Relaxed structures from a DFT study of Se on Si's site at the double Shockley stacking fault (6,2) on (0001) in SiC (P63mc); 4H polytype

They can include metastable forms, forms that only their symmetry keeps from distorting, and reference structures, such as a clean host or a free molecule. Many lattices were held, and may come from another functional. Learned potentials proposed many of the starting structures, and made any amorphous part.

A periodic cell with the fault and a point defect at one site (144 C, 1 Se and 143 Si atoms), relaxed in r2SCAN:
288
Lattice="9.2277 -5.3276 0 0 10.6552 0 -1.538 0.8879 30.1994" pbc="T T T"
Si 4.624 -2.655 0.004
Si 3.1 0.016 0.012
Si 6.13 0.025 0.011
Si 7.675 2.605 0.022
Si 4.608 2.672 0.004
Si 0.002 5.326 -0.002
Si 6.132 5.344 0.012
Si 3.103 5.352 0.01
Si 1.557 7.933 0.021
Se 0.002 10.607 0.037
C 7.696 -2.674 1.882
C 3.077 -0.009 1.896
C 6.147 -0.008 1.901
C 7.689 2.639 1.906
C 1.538 2.654 1.882
C 4.615 2.656 1.895
C 0.003 5.316 1.895
C 3.087 5.319 1.9
C 6.157 5.319 1.896
C 1.546 7.966 1.906
C 4.619 7.984 1.895
C 0.003 10.587 2.03
Si 6.156 -1.785 2.525
Si 1.562 0.89 2.543
Si 4.618 0.882 2.533
Si 7.689 0.864 2.535
Si 0.003 3.54 2.522
Si 3.078 3.542 2.525
Si 6.153 3.538 2.531
Si 1.546 6.192 2.535
Si 4.616 6.209 2.533
Si 7.672 6.218 2.543
Si 3.081 8.865 2.531
Si 0.003 8.81 2.571
C 6.155 -1.788 4.421
C 1.542 0.878 4.427
C 4.615 0.878 4.424
C 7.691 0.871 4.426
C 0.003 3.54 4.42
C 3.079 3.54 4.421
C 6.156 3.54 4.425
C 1.543 6.199 4.426
C 4.618 6.206 4.424
C 7.692 6.206 4.427
C 0.003 8.846 4.449
C 3.077 8.868 4.424
Si 7.693 -2.671 5.05
Si 6.153 -0.013 5.049
Si 1.54 2.657 5.05
Si 4.615 2.654 5.049
Si 0.003 5.314 5.05
Si 3.08 5.314 5.049
Si 4.618 7.981 5.049
Si 0.003 10.637 5.048
Si 3.08 -0.012 5.052
Si 7.688 2.643 5.06
Si 6.153 5.316 5.052
Si 1.545 7.971 5.06
C 7.692 -2.673 6.934
C 3.077 -0.01 6.935
C 6.152 -0.01 6.935
C 1.539 2.655 6.934
C 4.615 2.654 6.934
C 7.688 2.652 6.941
C 0.002 5.318 6.935
C 3.079 5.317 6.934
C 6.154 5.318 6.935
C 1.543 7.979 6.941
C 4.616 7.982 6.934
C 0.002 10.644 6.933
Si 4.616 -0.898 7.567
Si 7.691 -0.897 7.567
Si 0.002 1.766 7.566
Si 3.077 1.767 7.566
Si 6.151 1.765 7.57
Si 1.54 4.431 7.567
Si 4.616 4.43 7.567
Si 7.691 4.43 7.568
Si 0.002 7.093 7.569
Si 3.08 7.093 7.57
Si 6.154 7.095 7.566
Si 1.54 9.757 7.568
C 4.615 -0.895 9.458
C 7.691 -0.894 9.458
C 0.002 1.769 9.457
C 3.077 1.769 9.457
C 6.152 1.768 9.459
C 1.54 4.433 9.458
C 4.616 4.433 9.458
C 7.691 4.433 9.458
C 0.001 7.096 9.459
C 3.079 7.096 9.459
C 6.154 7.097 9.457
C 1.539 9.761 9.458
Si 7.691 -2.67 10.083
Si 3.077 -0.006 10.083
Si 6.153 -0.007 10.084
Si 1.54 2.658 10.083
Si 4.615 2.657 10.084
Si 7.691 2.657 10.083
Si 0.002 5.321 10.084
Si 3.078 5.321 10.084
Si 6.154 5.321 10.083
Si 1.54 7.985 10.083
Si 4.616 7.985 10.084
Si 0.002 10.649 10.083
C 7.691 -2.668 11.968
C 3.077 -0.004 11.968
C 6.153 -0.005 11.969
C 1.539 2.659 11.968
C 4.615 2.659 11.969
C 7.691 2.659 11.968
C 0.001 5.323 11.969
C 3.077 5.323 11.969
C 6.153 5.323 11.968
C 1.539 7.987 11.968
C 4.615 7.987 11.969
C 0.001 10.651 11.968
Si 6.153 -1.78 12.596
Si 1.539 0.884 12.596
Si 4.615 0.884 12.596
Si 7.691 0.884 12.596
Si 0.001 3.548 12.596
Si 3.077 3.548 12.596
Si 6.153 3.548 12.596
Si 1.539 6.212 12.596
Si 4.615 6.212 12.596
Si 7.691 6.212 12.596
Si 0.001 8.875 12.596
Si 3.077 8.875 12.596
C 6.153 -1.778 14.482
C 1.539 0.886 14.481
C 4.615 0.886 14.481
C 7.691 0.886 14.481
C 0.001 3.55 14.481
C 3.077 3.55 14.481
C 6.153 3.55 14.481
C 1.539 6.213 14.481
C 4.615 6.214 14.481
C 7.691 6.214 14.481
C 0.001 8.877 14.481
C 3.077 8.877 14.481
Si 1.539 -0.889 15.108
Si 4.615 -0.89 15.108
Si 7.691 -0.89 15.108
Si 0.001 1.774 15.108
Si 3.077 1.774 15.108
Si 6.153 1.774 15.108
Si 1.539 4.438 15.108
Si 4.615 4.438 15.108
Si 7.691 4.438 15.108
Si 0.001 7.102 15.108
Si 3.077 7.102 15.108
Si 6.153 7.102 15.108
C 6.153 -3.552 16.994
C 1.539 -0.888 16.993
C 4.615 -0.888 16.994
C 7.691 -0.888 16.994
C 0.001 1.776 16.994
C 3.077 1.776 16.994
C 6.153 1.776 16.994
C 1.539 4.44 16.994
C 4.615 4.44 16.993
C 7.691 4.44 16.994
C 0.001 7.104 16.994
C 3.077 7.104 16.994
Si 4.615 -2.663 17.62
Si 7.691 -2.663 17.621
Si 0.001 0 17.621
Si 3.077 0.001 17.62
Si 6.153 0 17.62
Si 1.539 2.664 17.62
Si 4.615 2.665 17.62
Si 7.691 2.664 17.621
Si 0.001 5.328 17.62
Si 3.077 5.328 17.62
Si 6.153 5.328 17.621
Si 1.539 7.992 17.62
C 4.614 -2.661 19.506
C 7.69 -2.661 19.506
C 0 0.003 19.506
C 3.076 0.003 19.506
C 6.152 0.003 19.506
C 1.539 2.666 19.506
C 4.615 2.667 19.505
C 7.69 2.667 19.506
C 0 5.33 19.506
C 3.076 5.331 19.506
C 6.152 5.33 19.506
C 1.537 7.995 19.505
Si 7.69 -4.437 20.132
Si 3.075 -1.773 20.131
Si 6.152 -1.773 20.132
Si 1.538 0.891 20.133
Si 4.614 0.892 20.131
Si 7.69 0.891 20.132
Si 0.001 3.555 20.132
Si 3.077 3.555 20.131
Si 6.153 3.555 20.133
Si 1.538 6.22 20.131
Si 4.614 6.219 20.133
Si 0 8.883 20.133
C 7.69 -4.435 22.017
C 3.074 -1.771 22.015
C 6.15 -1.771 22.017
C 1.537 0.893 22.018
C 4.613 0.895 22.015
C 7.69 0.894 22.016
C 0.001 3.557 22.017
C 3.077 3.557 22.015
C 6.153 3.557 22.02
C 1.538 6.223 22.015
C 4.614 6.221 22.018
C -0.001 8.885 22.02
Si 1.537 -0.883 22.65
Si 4.61 -0.88 22.644
Si 7.69 -0.881 22.647
Si 3.075 1.782 22.649
Si 6.152 1.781 22.649
Si 1.541 4.448 22.643
Si 4.614 4.445 22.65
Si 0 7.108 22.649
Si 3.076 7.11 22.649
Si 6.153 -3.547 22.65
Si -0.001 1.78 22.65
Si 7.69 4.447 22.653
C 6.153 -3.545 24.542
C 1.536 -0.882 24.543
C 4.606 -0.875 24.528
C 7.69 -0.882 24.535
C -0.001 1.782 24.542
C 3.074 1.785 24.541
C 6.152 1.78 24.541
C 4.616 4.445 24.542
C 7.69 4.45 24.549
C 1.547 4.453 24.528
C 0 7.108 24.541
C 3.078 7.112 24.541
Si 7.69 -4.427 25.18
Si 3.076 -1.767 25.165
Si 6.14 -1.762 25.15
Si 1.537 0.896 25.165
Si 4.612 0.896 25.166
Si 7.69 0.89 25.168
Si 0.012 3.565 25.15
Si 3.076 3.561 25.165
Si 6.154 3.554 25.165
Si 1.541 6.223 25.166
Si 4.615 6.223 25.165
Si -0.001 8.882 25.165
C 6.125 -1.754 27.014
C 0.029 3.574 27.014
C 7.691 -4.411 27.091
C 3.076 -1.767 27.054
C 1.54 0.894 27.055
C 4.611 0.899 27.051
C 7.691 0.89 27.056
C 3.079 3.561 27.054
C 6.154 3.552 27.053
C 1.543 6.227 27.051
C 4.614 6.221 27.055
C 0 8.88 27.053
Si 4.62 -2.654 27.675
Si 7.691 -2.562 27.66
Si 0.006 0 27.663
Si 3.079 0.008 27.683
Si 6.15 0.006 27.69
Si 1.534 2.674 27.675
Si 4.61 2.67 27.685
Si 7.691 2.663 27.684
Si 0.004 5.334 27.69
Si 3.075 5.335 27.683
Si 6.148 5.328 27.663
Si 1.545 7.997 27.685
C 7.692 -2.224 29.412
C 4.628 -2.654 29.574
C 3.075 0.006 29.58
C 6.108 0.071 29.584
C 1.528 2.674 29.574
C 4.59 2.668 29.582
C 7.692 2.663 29.582
C 6.068 5.232 29.569
C 3.081 5.334 29.58
C 0.047 5.398 29.585
C 1.566 7.995 29.582
C 0.087 10.56 29.569
Si 6.15 -1.701 30.175
Si 0.006 3.626 30.175

A periodic cell with the fault and a point defect at one site (144 C, 1 Se and 143 Si atoms), relaxed in r2SCAN:
288
Lattice="9.2277 -5.3276 0 0 10.6552 0 -1.538 0.8879 30.1994" pbc="T T T"
Si 4.614 -2.661 0.003
Si 3.115 0.031 0.007
Si 6.151 -0.003 0.004
Si 7.685 2.622 0.018
Si 4.615 2.666 0.003
Si 0.001 5.319 -0.003
Si 3.078 5.325 0.003
Si 6.115 5.359 0.007
Si 1.545 7.949 0.018
Se 0.001 10.143 0.201
C 4.616 -2.66 1.893
C 7.688 -2.651 1.891
C 3.073 0.005 1.892
C 6.148 0.002 1.893
C 1.543 2.676 1.891
C 4.614 2.668 1.893
C 7.677 2.657 1.906
C 0.001 5.331 1.892
C 3.083 5.329 1.893
C 6.158 5.333 1.892
C 1.554 7.985 1.906
C 0.001 0.031 2.065
Si 3.081 -1.777 2.531
Si 6.151 -1.769 2.523
Si 4.619 0.894 2.528
Si 7.686 0.882 2.531
Si 0.001 3.554 2.524
Si 3.079 3.558 2.523
Si 6.15 3.551 2.531
Si 1.545 6.21 2.531
Si 4.611 6.222 2.528
Si 0.001 8.843 2.545
Si 7.661 -4.398 2.551
Si 1.57 0.929 2.551
C 7.685 -4.437 4.434
C 3.077 -1.774 4.424
C 6.153 -1.775 4.419
C 1.545 0.89 4.435
C 4.616 0.889 4.421
C 7.69 0.884 4.424
C 0.002 3.551 4.421
C 3.078 3.552 4.419
C 6.153 3.554 4.424
C 1.54 6.212 4.424
C 4.615 6.217 4.421
C 0.001 8.865 4.438
Si 4.616 -2.663 5.047
Si 6.153 -0.001 5.047
Si 4.615 2.665 5.046
Si 0.001 5.326 5.048
Si 3.077 5.327 5.047
Si 0.001 10.649 5.048
Si 7.69 -2.658 5.051
Si 3.082 -0.001 5.053
Si 1.54 2.669 5.051
Si 7.689 2.659 5.053
Si 6.148 5.327 5.053
Si 1.541 7.987 5.053
C 4.615 -2.664 6.933
C 7.69 -2.662 6.935
C 0.001 0 6.933
C 3.078 0 6.936
C 6.152 0 6.933
C 1.539 2.666 6.935
C 4.614 2.664 6.933
C 7.688 2.662 6.937
C 0.001 5.328 6.933
C 3.077 5.327 6.933
C 6.151 5.327 6.936
C 1.541 7.99 6.937
Si 6.152 -3.551 7.565
Si 1.539 -0.889 7.565
Si 4.615 -0.888 7.566
Si 7.69 -0.887 7.566
Si 0.001 1.776 7.565
Si 3.077 1.776 7.565
Si 6.151 1.775 7.566
Si 1.539 4.441 7.566
Si 4.614 4.439 7.566
Si 7.69 4.439 7.565
Si 0.001 7.103 7.566
Si 3.078 7.103 7.566
C 6.152 -3.551 9.456
C 1.538 -0.887 9.456
C 4.614 -0.888 9.457
C 7.69 -0.887 9.457
C 0 1.776 9.456
C 3.076 1.777 9.456
C 6.151 1.776 9.457
C 1.538 4.441 9.457
C 4.614 4.44 9.457
C 7.69 4.44 9.456
C 0 7.104 9.457
C 3.077 7.104 9.457
Si 4.615 -2.664 10.082
Si 7.69 -2.663 10.081
Si 0 0 10.081
Si 3.076 0 10.081
Si 6.152 0 10.082
Si 1.538 2.664 10.081
Si 4.614 2.664 10.082
Si 7.69 2.664 10.081
Si 0 5.328 10.081
Si 3.076 5.328 10.082
Si 6.152 5.328 10.081
Si 1.539 7.992 10.081
C 4.614 -2.663 11.967
C 7.69 -2.663 11.966
C 0 0.001 11.967
C 3.076 0.001 11.966
C 6.152 0 11.967
C 1.538 2.664 11.966
C 4.614 2.664 11.967
C 7.69 2.664 11.966
C 0 5.328 11.967
C 3.076 5.328 11.967
C 6.152 5.328 11.966
C 1.538 7.992 11.966
Si 7.69 -4.439 12.593
Si 3.076 -1.775 12.593
Si 6.152 -1.776 12.594
Si 1.538 0.889 12.593
Si 4.614 0.888 12.593
Si 7.69 0.889 12.593
Si 0 3.552 12.593
Si 3.076 3.552 12.593
Si 6.152 3.552 12.593
Si 1.538 6.216 12.593
Si 4.614 6.216 12.594
Si 0 8.88 12.593
C 7.69 -4.439 14.479
C 3.076 -1.775 14.479
C 6.152 -1.775 14.479
C 1.538 0.889 14.479
C 4.614 0.889 14.479
C 7.69 0.889 14.479
C 0 3.552 14.479
C 3.076 3.553 14.479
C 6.152 3.552 14.479
C 1.538 6.216 14.479
C 4.614 6.216 14.48
C 0 8.88 14.479
Si 6.152 -3.551 15.106
Si 1.538 -0.887 15.105
Si 4.614 -0.887 15.105
Si 7.69 -0.887 15.106
Si 0 1.777 15.106
Si 3.076 1.777 15.106
Si 6.152 1.777 15.105
Si 1.538 4.44 15.105
Si 4.614 4.44 15.105
Si 7.69 4.44 15.105
Si 0 7.104 15.106
Si 3.076 7.104 15.105
C 6.152 -3.551 16.992
C 1.538 -0.887 16.991
C 4.614 -0.887 16.991
C 7.69 -0.887 16.992
C 0 1.777 16.992
C 3.076 1.777 16.991
C 6.152 1.777 16.991
C 1.538 4.441 16.991
C 4.614 4.441 16.991
C 7.69 4.44 16.992
C 0 7.104 16.991
C 3.076 7.105 16.991
Si 4.614 -2.663 17.617
Si 7.69 -2.663 17.618
Si 0 0.001 17.617
Si 3.076 0.001 17.617
Si 6.152 0.001 17.617
Si 1.538 2.665 17.617
Si 4.614 2.665 17.617
Si 7.69 2.665 17.617
Si 0 5.328 17.617
Si 3.076 5.329 17.617
Si 6.152 5.328 17.618
Si 1.538 7.992 17.617
C 4.613 -2.662 19.503
C 7.689 -2.662 19.504
C 0 0.002 19.503
C 3.075 0.002 19.503
C 6.151 0.001 19.503
C 1.537 2.665 19.503
C 4.614 2.665 19.503
C 7.689 2.665 19.503
C -0.001 5.329 19.503
C 3.076 5.329 19.503
C 6.151 5.329 19.504
C 1.537 7.993 19.503
Si 7.689 -4.438 20.129
Si 3.075 -1.774 20.128
Si 6.151 -1.774 20.129
Si 1.537 0.89 20.129
Si 4.613 0.89 20.128
Si 7.689 0.889 20.129
Si -0.001 3.553 20.129
Si 3.075 3.554 20.128
Si 6.152 3.553 20.129
Si 1.537 6.217 20.128
Si 4.613 6.217 20.129
Si -0.001 8.881 20.129
C 7.689 -4.438 22.015
C 3.074 -1.773 22.012
C 6.15 -1.774 22.014
C 1.537 0.891 22.014
C 4.613 0.89 22.013
C 7.689 0.889 22.014
C -0.001 3.553 22.014
C 3.075 3.554 22.012
C 6.151 3.553 22.015
C 1.536 6.217 22.013
C 4.613 6.218 22.014
C -0.001 8.881 22.015
Si 6.151 -3.55 22.646
Si 1.537 -0.886 22.644
Si 4.612 -0.886 22.644
Si 7.689 -0.887 22.646
Si -0.002 1.778 22.646
Si 3.077 1.779 22.643
Si 6.151 1.777 22.644
Si 1.538 4.442 22.644
Si 4.613 4.441 22.644
Si 7.689 4.442 22.646
Si -0.001 7.104 22.644
Si 3.073 7.106 22.642
C 6.151 -3.55 24.538
C 1.538 -0.886 24.535
C 4.612 -0.886 24.535
C 7.689 -0.888 24.536
C 0 1.777 24.538
C 3.079 1.78 24.533
C 6.152 1.775 24.536
C 1.539 4.441 24.535
C 4.613 4.442 24.535
C 7.689 4.442 24.54
C -0.001 7.103 24.536
C 3.071 7.107 24.532
Si 7.689 -4.435 25.166
Si 3.075 -1.774 25.161
Si 6.15 -1.773 25.164
Si 1.543 0.892 25.151
Si 4.614 0.888 25.161
Si 7.689 0.885 25.162
Si 6.15 3.549 25.157
Si 0.001 3.554 25.163
Si 3.076 3.554 25.161
Si 1.537 6.216 25.161
Si 4.608 6.22 25.151
Si 0.001 8.877 25.157
C 3.075 -1.775 27.049
C 6.148 -1.774 27.042
C 1.548 0.894 27.033
C 4.615 0.889 27.047
C 7.69 0.885 27.047
C 6.15 3.549 27.043
C 0.004 3.553 27.042
C 3.078 3.553 27.049
C 1.537 6.216 27.047
C 4.605 6.222 27.033
C 0.002 8.877 27.043
C 7.69 -4.433 27.064
Si 0.013 0.005 27.634
Si 6.14 5.332 27.634
Si 4.617 -2.659 27.678
Si 7.69 -2.642 27.713
Si 3.079 0.001 27.677
Si 6.152 -0.003 27.686
Si 1.536 2.669 27.678
Si 4.611 2.661 27.684
Si 7.69 2.659 27.676
Si 0.001 5.325 27.686
Si 3.074 5.329 27.677
Si 1.542 7.988 27.684
C 7.691 -2.559 29.543
C 0.134 -0.057 29.516
C 6.021 5.271 29.515
C 4.616 -2.653 29.575
C 3.079 -0.002 29.575
C 6.141 0.012 29.58
C 4.601 2.65 29.578
C 1.538 2.674 29.574
C 7.691 2.654 29.565
C 0.013 5.34 29.58
C 3.075 5.326 29.575
C 1.552 7.977 29.578
Si 6.174 -1.777 30.191
Si -0.021 3.55 30.191
